Relaxed structures from a DFT study of Nb on Al's site in a stack of amorphous Al2O3 between Mo(110) electrodes

They can include metastable forms and reference structures, such as a clean host or a free molecule. Learned potentials proposed many of the starting structures, and made any amorphous part.

A periodic cell (Al65Mo80NbO99), relaxed in r2SCAN:
245
Lattice="10.3305 0 0 -0.961 10.8722 0 0.2817 -0.5914 27.2371" pbc="T T T"
Mo 1.266 0.765 0.027
Mo 8.747 4.225 0.023
Mo 3.202 8.241 0.012
Mo 8.322 9.578 -0.002
Mo 8.942 1.451 0.069
Mo 3.649 2.846 0.073
Mo 6.106 4.994 0.094
Mo 0.829 6.186 0.058
Mo 8.551 6.887 0.066
Mo 5.468 10.588 0.051
Mo 7.034 8.684 2.138
Mo 7.783 0.533 2.199
Mo 5.11 1.216 2.188
Mo 2.492 1.858 2.166
Mo -0.125 2.545 2.203
Mo 7.529 3.208 2.212
Mo 4.894 3.926 2.176
Mo 2.268 4.571 2.181
Mo -0.345 5.21 2.194
Mo 7.311 5.976 2.207
Mo 4.638 6.636 2.205
Mo 2.002 7.269 2.178
Mo -0.626 7.963 2.205
Mo 4.383 9.37 2.159
Mo 1.77 10.011 2.153
Mo -0.853 10.687 2.209
Mo 3.932 0.184 4.411
Mo 1.309 0.823 4.44
Mo 8.978 1.518 4.447
Mo 6.339 2.213 4.415
Mo 3.69 2.887 4.419
Mo 1.063 3.531 4.397
Mo 8.747 4.24 4.428
Mo 6.096 4.921 4.431
Mo 3.456 5.601 4.4
Mo 0.819 6.276 4.405
Mo 8.494 6.97 4.384
Mo 5.845 7.665 4.414
Mo 3.207 8.343 4.415
Mo 0.587 8.994 4.43
Mo 8.256 9.688 4.438
Mo 5.615 10.376 4.414
Mo 2.272 4.605 6.623
Mo -0.358 5.234 6.585
Mo 7.288 5.938 6.618
Mo 4.679 6.677 6.598
Mo -0.603 7.985 6.644
Mo 7.049 8.703 6.641
Mo 7.798 0.522 6.681
Mo 5.15 1.193 6.666
Mo 2.507 1.889 6.697
Mo -0.132 2.55 6.658
Mo 7.575 3.241 6.667
Mo 4.925 3.926 6.667
Mo 2.009 7.302 6.65
Mo 4.396 9.358 6.651
Mo 1.775 10.012 6.687
Mo -0.851 10.715 6.662
Mo 3.391 5.555 8.685
Mo 8.536 6.912 8.654
Mo 5.815 7.633 8.736
Mo 3.918 0.126 8.829
Mo 9.182 1.521 8.844
Mo 3.234 8.227 8.841
Mo 0.549 9.03 8.821
Mo 1.388 0.82 8.904
Mo 6.293 2.154 8.923
Mo 3.734 2.835 8.941
Mo 1.017 3.668 8.917
Mo 8.798 4.299 8.86
Mo 6 4.976 8.857
Mo 0.705 6.347 8.939
Mo 5.66 10.441 8.94
Mo 8.288 9.677 8.987
O 7.187 3.748 9.974
O 2.698 4.366 10.239
O 9.763 3.104 10.283
O 1.277 7.656 10.453
O 4.332 7.778 10.745
O 3.023 10.564 10.98
Al 7.813 0.517 11.094
Al 5.053 1.314 11.12
Al 8.213 7.783 11.057
Al -0.83 10.55 11.146
O 5.478 4.984 11.182
Al 4.489 9.502 11.228
O 1.334 1.152 11.354
Nb 2.409 2.947 11.521
Al 5.243 6.597 11.649
Al 6.84 3.972 11.726
O 7.951 2.204 11.878
Al 2.63 0.109 12.112
O 6.848 7.275 12.06
Al 0.716 7.959 12.106
O 0.444 9.68 12.128
Al 9.442 3.245 12.172
O 8.415 4.744 12.171
O 9.098 -0.083 12.335
O 3.689 1.714 12.255
O 9.413 7.326 12.419
O 0.813 3.689 12.488
O 6.017 0.906 12.735
O 3.992 9.443 12.962
O 6.205 3.425 13.332
O 3.149 3.971 13.29
Al 8.872 5.893 13.403
O 4.795 6.898 13.364
O 1.768 7.6 13.54
Al 7.368 2.025 13.606
Al 6.502 7.39 13.815
Al 3.518 8.038 13.849
O 2.964 0.039 13.854
Al 4.781 0.3 13.911
O 8.966 2.89 13.992
Al 7.906 10.332 14.016
Al 1.533 4.271 14.108
Al 4.666 3.612 14.184
O 0.046 5.552 14.257
O 6.956 8.938 14.267
O 7.506 6.116 14.557
O 7.764 0.681 14.752
O 4.548 2.027 15.037
Al 1.104 6.748 15.036
O 9.442 10.507 14.955
Al 1.843 -0.202 15.168
O 0.977 3.083 15.244
O 5.086 4.968 15.303
O 2.347 5.526 15.259
O 4.384 10.373 15.358
O 3.761 7.814 15.588
Al 9.521 3.225 15.683
O 1.656 9.286 15.934
Al 3.862 6.061 15.97
Al 6.919 -0.175 16.13
Al 6.732 5.238 16.128
O 2.05 1.119 16.297
O 7.862 3.786 16.263
Al 3.732 1.57 16.556
Al 3.497 9.402 16.642
Al 9.816 -0.089 16.654
O 0.445 7.028 16.668
O 7.432 9.79 16.72
O 9.725 1.701 16.884
Al 1.369 2.687 17.058
O 0.209 4.119 17.229
O 6.58 6.738 17.167
O 6.78 1.172 17.295
Al 0.833 8.609 17.416
O 4.233 0.238 17.553
O 3.169 2.89 17.642
O 5.169 9.466 17.56
O -0.283 9.977 17.594
Al 6.941 2.892 17.672
O 5.909 4.289 17.659
O 3.946 6.137 17.676
Al 6.664 8.434 17.663
Al 0.376 5.69 17.919
O 2.599 8.628 18.113
Al 5.709 0.28 18.633
Al 9.52 1.908 18.677
Al 5.345 5.591 18.732
O 8.256 3.121 18.919
O 1.699 6.163 19.021
Al 3.232 7.131 18.961
O 0.853 2.318 19.054
O 9.468 5.923 19.117
O 9.368 0.238 19.165
O 5.574 2.138 19.231
Al 4.009 2.989 19.22
O 0.335 8.4 19.204
O 7.342 8.513 19.307
Al -0.549 9.934 19.447
Al 2.209 9.638 19.644
Al 8.357 4.745 19.672
O 4.925 7.178 19.674
O 3.98 4.64 19.814
O 3.758 10.288 19.948
O 1.889 -0.073 20.029
O 6.934 0.259 20.042
O 6.697 5.307 20.007
Al 0.823 7.041 20.343
Al 7.394 10.09 20.358
Al 1.601 1.617 20.493
O 3.266 2.147 20.646
Al 6.423 7.572 20.608
O 2.334 8.168 20.619
Al 6.529 1.856 20.873
O 9.035 9.821 21.147
O 9.091 4.572 21.33
Al 3.239 5.042 21.388
O 6.273 9.135 21.447
Al 4.747 10.07 21.393
O 8.127 2.006 21.493
O 5.664 3.301 21.588
O -0.36 7.446 21.638
O 1.922 6.135 21.688
O 0.59 2.046 21.946
Al 6.17 4.989 21.893
O 7.268 6.595 21.948
O 5.423 0.857 22.142
Al 9.353 2.977 22.104
O 4.615 5.881 22.119
Al 4.214 2.438 22.223
Al 8.971 6.139 22.15
Al 2.644 7.724 22.377
O 3.905 8.97 22.511
O 2.96 3.75 22.557
Al -0.456 9.067 22.584
O 1.385 -0.279 23.423
O 1.225 8.31 23.5
Al 0.696 1.329 23.647
O 8.399 8.888 23.648
O 6.152 4.722 23.745
O 9.274 3.504 23.785
Al 4.786 5.985 23.943
O 8.916 6.152 23.897
O 4.398 2.185 23.996
O 5.859 7.415 24.028
O 5.769 10.243 23.972
Al 5.506 0.724 24.058
O 9.31 0.964 24.054
O 3.331 7.144 24.079
Al 2.38 3.952 24.249
Al 7.604 7.338 24.167
Al 4.627 8.791 24.202
Al 7.498 10.301 24.245
O 1.169 5.309 24.442
O 6.735 1.973 24.71
O 1.493 2.498 24.7
Al 1.523 9.83 24.707
O 3.325 10.268 24.695
Al 5.48 3.426 24.848
O 3.903 4.671 24.907
Al 9.75 4.884 24.902
Al 1.677 7.028 24.887
Al 8.48 2.372 24.966
O 7.762 7.471 25.959
O 4.947 8.495 26.029
O 7.516 10.19 26.005
Mo 4.159 -0.323 27.089
Mo 1.285 2.843 27.071
Mo 3.761 5.026 27.122
Mo 0.876 8.421 27.147
Mo 6.568 1.743 27.162
Mo 6.103 7.072 27.209

A periodic cell (Al65Mo80NbO99), relaxed in r2SCAN:
245
Lattice="10.3305 0 0 -0.961 10.8722 0 0.2817 -0.5914 27.2371" pbc="T T T"
Mo 1.257 0.766 0.03
Mo 8.739 4.226 0.026
Mo 3.193 8.243 0.015
Mo 8.314 9.579 0.002
Mo 8.933 1.451 0.072
Mo 3.64 2.846 0.075
Mo 6.098 4.995 0.097
Mo 0.82 6.186 0.061
Mo 8.543 6.888 0.069
Mo 5.459 10.588 0.054
Mo 7.027 8.685 2.141
Mo 7.776 0.534 2.202
Mo 5.102 1.217 2.191
Mo 2.484 1.859 2.168
Mo -0.133 2.546 2.206
Mo 7.521 3.209 2.215
Mo 4.886 3.927 2.179
Mo 2.26 4.572 2.184
Mo -0.353 5.211 2.197
Mo 7.303 5.977 2.21
Mo 4.631 6.637 2.208
Mo 1.995 7.271 2.182
Mo -0.633 7.964 2.209
Mo 4.375 9.371 2.162
Mo 1.762 10.012 2.156
Mo -0.861 10.689 2.212
Mo 3.926 0.186 4.414
Mo 1.303 0.825 4.442
Mo 8.971 1.52 4.449
Mo 6.332 2.215 4.418
Mo 3.684 2.889 4.422
Mo 1.057 3.533 4.4
Mo 8.741 4.242 4.431
Mo 6.089 4.922 4.434
Mo 3.449 5.602 4.403
Mo 0.813 6.277 4.407
Mo 8.488 6.971 4.386
Mo 5.838 7.667 4.417
Mo 3.2 8.345 4.418
Mo 0.581 8.995 4.433
Mo 8.249 9.69 4.441
Mo 5.608 10.378 4.417
Mo 2.267 4.606 6.626
Mo -0.363 5.236 6.588
Mo 7.282 5.939 6.621
Mo 4.672 6.68 6.601
Mo -0.609 7.987 6.646
Mo 7.043 8.705 6.644
Mo 7.792 0.524 6.684
Mo 5.144 1.195 6.668
Mo 2.501 1.891 6.699
Mo -0.138 2.552 6.66
Mo 7.57 3.242 6.669
Mo 4.919 3.928 6.668
Mo 2.003 7.304 6.654
Mo 4.39 9.36 6.654
Mo 1.769 10.013 6.691
Mo -0.857 10.717 6.664
Mo 3.388 5.558 8.687
Mo 8.532 6.915 8.655
Mo 5.809 7.637 8.738
Mo 3.912 0.127 8.831
Mo 9.177 1.523 8.845
Mo 3.227 8.227 8.848
Mo 0.543 9.033 8.822
Mo 1.383 0.822 8.906
Mo 6.288 2.156 8.923
Mo 3.729 2.837 8.944
Mo 1.014 3.672 8.919
Mo 8.794 4.302 8.861
Mo 5.995 4.979 8.858
Mo 0.7 6.349 8.941
Mo 5.655 10.444 8.942
Mo 8.283 9.68 8.988
O 7.183 3.749 9.973
O 2.69 4.371 10.24
O 9.761 3.105 10.281
O 1.282 7.663 10.451
O 4.33 7.78 10.75
O 3.019 10.563 10.981
Al 7.806 0.52 11.099
Al 5.049 1.315 11.118
Al 8.214 7.787 11.058
Al -0.834 10.553 11.148
O 5.48 4.993 11.184
Al 4.487 9.504 11.232
O 1.332 1.155 11.355
Nb 2.412 2.948 11.521
Al 6.842 3.979 11.726
Al 5.245 6.604 11.656
O 7.951 2.209 11.877
Al 2.627 0.111 12.113
O 6.849 7.286 12.061
Al 0.721 7.963 12.106
O 0.44 9.683 12.129
Al 9.445 3.247 12.169
O 8.419 4.746 12.163
O 9.095 -0.077 12.336
O 3.688 1.711 12.26
O 9.419 7.327 12.413
O 0.815 3.693 12.485
O 6.019 0.909 12.731
O 3.994 9.448 12.966
O 6.206 3.429 13.331
O 3.153 3.975 13.287
Al 8.88 5.894 13.396
O 4.8 6.904 13.372
O 1.771 7.604 13.54
Al 7.37 2.033 13.605
Al 6.51 7.395 13.819
O 2.962 0.038 13.855
Al 4.779 0.306 13.908
Al 3.521 8.043 13.855
O 8.969 2.896 13.989
Al 7.902 10.34 14.018
Al 1.538 4.277 14.105
Al 4.668 3.618 14.185
O 0.053 5.555 14.255
O 6.957 8.945 14.271
O 7.514 6.114 14.541
O 7.759 0.691 14.752
O 4.544 2.033 15.037
Al 1.11 6.75 15.037
O 9.441 10.514 14.953
Al 1.842 -0.201 15.167
O 0.981 3.088 15.242
O 5.09 4.97 15.305
O 2.355 5.53 15.258
O 4.377 10.383 15.361
O 3.758 7.818 15.596
Al 9.525 3.236 15.679
O 1.651 9.287 15.937
Al 3.869 6.065 15.976
Al 6.912 -0.159 16.131
Al 6.739 5.26 16.122
O 2.047 1.121 16.295
O 7.864 3.798 16.255
Al 3.73 1.572 16.556
Al 3.493 9.408 16.645
Al 9.817 -0.079 16.651
O 0.443 7.028 16.666
O 7.426 9.814 16.72
O 9.727 1.709 16.884
Al 1.365 2.688 17.054
O 6.591 6.781 17.097
O 0.209 4.121 17.227
O 6.765 1.19 17.294
Al 0.824 8.609 17.416
O 4.224 0.241 17.559
O 3.162 2.886 17.647
Al 6.663 8.446 17.647
O 5.164 9.478 17.562
O -0.289 9.98 17.593
Al 6.949 2.909 17.654
O 5.925 4.312 17.664
O 3.941 6.128 17.686
Al 0.36 5.693 17.921
O 2.591 8.631 18.117
Al 5.703 0.287 18.637
Al 9.515 1.91 18.677
Al 5.299 5.547 18.777
O 8.249 3.119 18.914
O 1.685 6.165 19.027
Al 3.219 7.133 18.958
O 0.845 2.321 19.063
O 9.436 5.92 19.1
O 9.361 0.24 19.165
O 5.552 2.135 19.245
Al 3.978 2.958 19.237
O 0.316 8.392 19.198
O 7.323 8.514 19.301
Al -0.56 9.929 19.444
Al 2.205 9.645 19.646
Al 8.34 4.739 19.675
O 4.907 7.157 19.688
O 3.956 4.615 19.825
O 1.876 -0.078 20.029
O 6.928 0.267 20.046
O 6.675 5.278 20.022
O 3.754 10.288 19.952
Al 0.818 7.05 20.349
Al 7.383 10.091 20.354
Al 1.577 1.607 20.503
Al 6.409 7.576 20.606
O 2.315 8.179 20.626
O 3.244 2.128 20.666
Al 6.51 1.86 20.88
O 9.023 9.82 21.145
O 9.09 4.577 21.328
Al 3.223 5.036 21.401
O 6.262 9.137 21.446
Al 4.738 10.072 21.4
O 8.108 2.024 21.497
O 5.64 3.297 21.602
O -0.37 7.449 21.639
O 1.915 6.14 21.691
Al 6.158 4.983 21.901
O 7.256 6.595 21.941
O 0.571 2.043 21.953
Al 9.341 2.984 22.108
O 4.601 5.872 22.127
Al 8.958 6.143 22.148
O 5.409 0.855 22.151
Al 4.195 2.432 22.237
Al 2.633 7.727 22.382
O 3.898 8.968 22.514
O 2.939 3.745 22.567
Al -0.468 9.069 22.585
O 1.372 -0.277 23.425
O 1.214 8.312 23.504
O 8.388 8.89 23.649
Al 0.682 1.329 23.654
O 9.262 3.508 23.789
O 6.144 4.722 23.753
Al 4.776 5.984 23.949
O 8.903 6.154 23.896
O 4.384 2.182 24.008
O 5.85 7.414 24.029
O 5.758 10.242 23.976
Al 5.495 0.722 24.066
O 9.296 0.966 24.059
O 3.321 7.146 24.084
Al 7.594 7.341 24.172
Al 4.617 8.789 24.206
Al 7.486 10.302 24.25
Al 2.366 3.952 24.26
O 1.157 5.311 24.447
O 6.724 1.972 24.715
O 1.478 2.498 24.707
Al 1.511 9.83 24.711
O 3.314 10.265 24.699
Al 5.47 3.425 24.854
O 3.893 4.671 24.911
Al 9.737 4.889 24.904
Al 1.667 7.03 24.891
Al 8.467 2.375 24.97
O 7.754 7.473 25.962
O 4.94 8.493 26.032
O 7.507 10.19 26.009
Mo 4.15 -0.322 27.092
Mo 1.276 2.843 27.074
Mo 3.752 5.027 27.126
Mo 6.56 1.743 27.166
Mo 6.095 7.073 27.213
Mo 0.868 8.422 27.151

A periodic cell (Al65Mo80NbO99), relaxed in r2SCAN:
245
Lattice="10.3305 0 0 -0.961 10.8722 0 0.2817 -0.5914 27.2371" pbc="T T T"
Mo 1.266 0.753 0.028
Mo 8.743 4.217 0.026
Mo 3.198 8.227 0.012
Mo 8.323 9.566 -0.001
Mo 8.939 1.439 0.068
Mo 3.645 2.832 0.075
Mo 6.105 4.984 0.096
Mo 0.828 6.17 0.054
Mo 8.553 6.877 0.065
Mo 5.466 10.576 0.051
Mo 7.031 8.671 2.137
Mo 7.781 0.521 2.195
Mo 5.108 1.204 2.189
Mo 2.491 1.845 2.163
Mo -0.128 2.533 2.199
Mo 7.526 3.197 2.211
Mo 4.892 3.916 2.177
Mo 2.267 4.558 2.184
Mo -0.344 5.197 2.192
Mo 7.307 5.965 2.209
Mo 4.636 6.624 2.203
Mo 2.003 7.256 2.181
Mo -0.627 7.948 2.204
Mo 4.382 9.358 2.16
Mo 1.769 9.994 2.156
Mo -0.856 10.671 2.206
Mo 3.931 0.168 4.406
Mo 1.306 0.81 4.433
Mo 8.981 1.504 4.441
Mo 6.337 2.2 4.411
Mo 3.689 2.873 4.419
Mo 1.065 3.518 4.398
Mo 8.744 4.231 4.42
Mo 6.09 4.914 4.432
Mo 3.456 5.582 4.415
Mo 0.822 6.259 4.402
Mo 8.493 6.961 4.377
Mo 5.844 7.648 4.413
Mo 3.21 8.32 4.42
Mo 0.589 8.979 4.429
Mo 8.256 9.673 4.432
Mo 5.613 10.359 4.412
Mo -0.128 2.542 6.645
Mo 2.281 4.592 6.639
Mo -0.354 5.233 6.569
Mo 7.291 5.927 6.619
Mo 4.673 6.653 6.63
Mo -0.603 7.971 6.641
Mo 7.048 8.685 6.637
Mo 4.4 9.339 6.647
Mo 7.797 0.508 6.671
Mo 5.15 1.17 6.651
Mo 2.51 1.849 6.675
Mo 7.578 3.231 6.652
Mo 4.924 3.896 6.678
Mo 2.014 7.287 6.655
Mo 1.778 9.987 6.681
Mo -0.851 10.701 6.656
Mo 8.548 6.895 8.65
Mo 3.393 5.525 8.748
Mo 5.826 7.637 8.74
Mo 3.922 0.119 8.825
Mo 9.165 1.473 8.821
Mo 0.959 3.587 8.825
Mo 0.555 9.005 8.819
Mo 1.408 0.799 8.903
Mo 6.305 2.124 8.925
Mo 3.745 2.865 8.882
Mo 8.775 4.278 8.853
Mo 6.056 4.978 8.86
Mo 0.746 6.261 8.914
Mo 3.223 8.206 8.852
Mo 5.663 10.422 8.923
Mo 8.3 9.66 8.981
O 7.197 3.692 9.973
O 9.77 3.064 10.259
O 1.333 7.665 10.416
O 3.353 4.337 10.467
O 4.364 7.79 10.748
O 3.052 10.61 10.992
Al 7.845 0.519 11.067
Al 5.075 1.34 11.129
O 5.669 5.11 11.139
Al 8.269 7.821 11.056
Al -0.807 10.558 11.14
Al 4.497 9.521 11.227
O 1.318 1.166 11.273
Nb 2.374 3.108 11.454
Al 6.899 4.003 11.723
Al 5.318 6.668 11.679
O 7.966 2.197 11.886
Al 2.632 0.207 12.068
O 3.647 1.836 12.126
O 8.482 4.75 12.14
O 6.901 7.393 12.081
Al 0.785 7.988 12.081
O 0.496 9.71 12.11
Al 9.467 3.228 12.161
O 9.113 -0.09 12.324
O 9.483 7.338 12.388
O 0.819 3.712 12.507
O 5.978 0.961 12.748
O 4.026 9.458 12.97
O 6.218 3.472 13.312
O 3.157 4.043 13.334
Al 8.938 5.906 13.37
O 4.861 6.926 13.388
O 1.82 7.616 13.53
Al 7.363 2.06 13.605
O 2.989 0.125 13.813
Al 6.57 7.429 13.846
Al 4.802 0.296 13.918
Al 3.566 8.048 13.861
O 8.978 2.909 13.985
Al 7.919 10.37 14.015
Al 1.563 4.308 14.138
Al 4.679 3.655 14.184
O 0.098 5.584 14.253
O 6.986 8.978 14.325
O 7.569 6.119 14.508
O 7.764 0.716 14.74
O 10.428 -0.323 14.937
O 4.571 2.067 15.042
Al 1.144 6.787 15.041
Al 1.873 -0.162 15.131
O 0.987 3.106 15.247
O 5.12 4.997 15.316
O 2.367 5.559 15.317
O 4.397 10.398 15.37
O 3.776 7.837 15.606
Al 9.536 3.254 15.672
O 1.667 9.318 15.912
Al 3.901 6.086 16.002
Al 6.934 -0.127 16.135
Al 6.772 5.301 16.113
O 7.883 3.821 16.243
O 2.068 1.142 16.282
Al 9.856 -0.05 16.636
Al 3.75 1.598 16.551
Al 3.514 9.427 16.649
O 0.445 7.062 16.662
O 7.452 9.873 16.74
O 9.747 1.73 16.885
O 6.653 6.857 17.003
Al 1.374 2.708 17.052
O 0.217 4.141 17.231
O 6.769 1.227 17.292
Al 0.84 8.639 17.403
O 4.235 0.262 17.556
Al 6.976 2.946 17.637
Al 6.695 8.481 17.631
O 5.186 9.505 17.567
O -0.268 10.008 17.599
O 3.17 2.902 17.652
O 5.976 4.368 17.678
O 3.982 6.151 17.712
Al 0.372 5.718 17.91
O 2.603 8.65 18.107
Al 5.711 0.308 18.637
Al 9.531 1.925 18.678
Al 5.281 5.516 18.838
O 8.267 3.135 18.909
O 1.703 6.18 19.011
Al 3.234 7.159 18.971
O 0.859 2.333 19.071
O 9.462 5.933 19.117
O 9.376 0.263 19.186
O 0.335 8.41 19.194
O 5.543 2.146 19.257
Al 3.962 2.94 19.253
O 7.331 8.532 19.302
Al -0.555 9.939 19.447
Al 2.205 9.65 19.646
Al 8.356 4.747 19.68
O 4.924 7.15 19.72
O 3.95 4.599 19.84
O 3.757 10.296 19.949
O 1.88 -0.075 20.043
O 6.931 0.283 20.047
O 6.683 5.251 20.05
Al 0.817 7.047 20.333
Al 7.39 10.114 20.357
Al 1.571 1.607 20.515
Al 6.422 7.602 20.615
O 2.337 8.17 20.61
O 3.238 2.121 20.684
Al 6.504 1.871 20.885
O 9.027 9.825 21.149
O 9.107 4.585 21.333
Al 3.219 5.03 21.416
Al 4.737 10.08 21.399
O 8.101 2.042 21.501
O 6.27 9.16 21.452
O 5.631 3.297 21.622
O -0.36 7.457 21.632
O 1.913 6.14 21.686
Al 6.163 4.983 21.91
O 7.265 6.608 21.941
O 0.566 2.043 21.961
Al 9.341 2.991 22.112
O 4.601 5.862 22.137
Al 8.969 6.152 22.145
O 5.407 0.856 22.158
Al 4.19 2.428 22.25
Al 2.638 7.725 22.375
O 3.901 8.969 22.509
O 2.931 3.739 22.578
Al -0.464 9.072 22.584
O 1.374 -0.276 23.428
O 1.22 8.312 23.497
O 8.392 8.888 23.649
Al 0.678 1.327 23.66
O 9.264 3.506 23.795
O 6.156 4.727 23.761
O 8.912 6.156 23.892
O 4.381 2.18 24.02
Al 4.781 5.986 23.953
O 5.853 7.416 24.025
O 5.758 10.241 23.983
Al 5.496 0.721 24.073
O 9.294 0.962 24.061
O 3.324 7.146 24.08
Al 7.598 7.338 24.167
Al 4.618 8.787 24.203
Al 7.487 10.296 24.249
Al 2.369 3.948 24.274
O 1.162 5.309 24.451
O 6.724 1.973 24.717
O 1.476 2.494 24.716
Al 1.511 9.825 24.709
O 3.315 10.26 24.7
Al 5.473 3.426 24.856
O 3.9 4.67 24.911
Al 9.739 4.889 24.904
Al 1.67 7.03 24.887
Al 8.467 2.372 24.972
O 7.759 7.46 25.959
O 4.941 8.483 26.031
O 7.513 10.176 26.007
Mo 4.157 -0.335 27.085
Mo 1.282 2.828 27.061
Mo 3.758 5.016 27.123
Mo 0.877 8.41 27.148
Mo 6.568 1.729 27.167
Mo 6.102 7.064 27.212
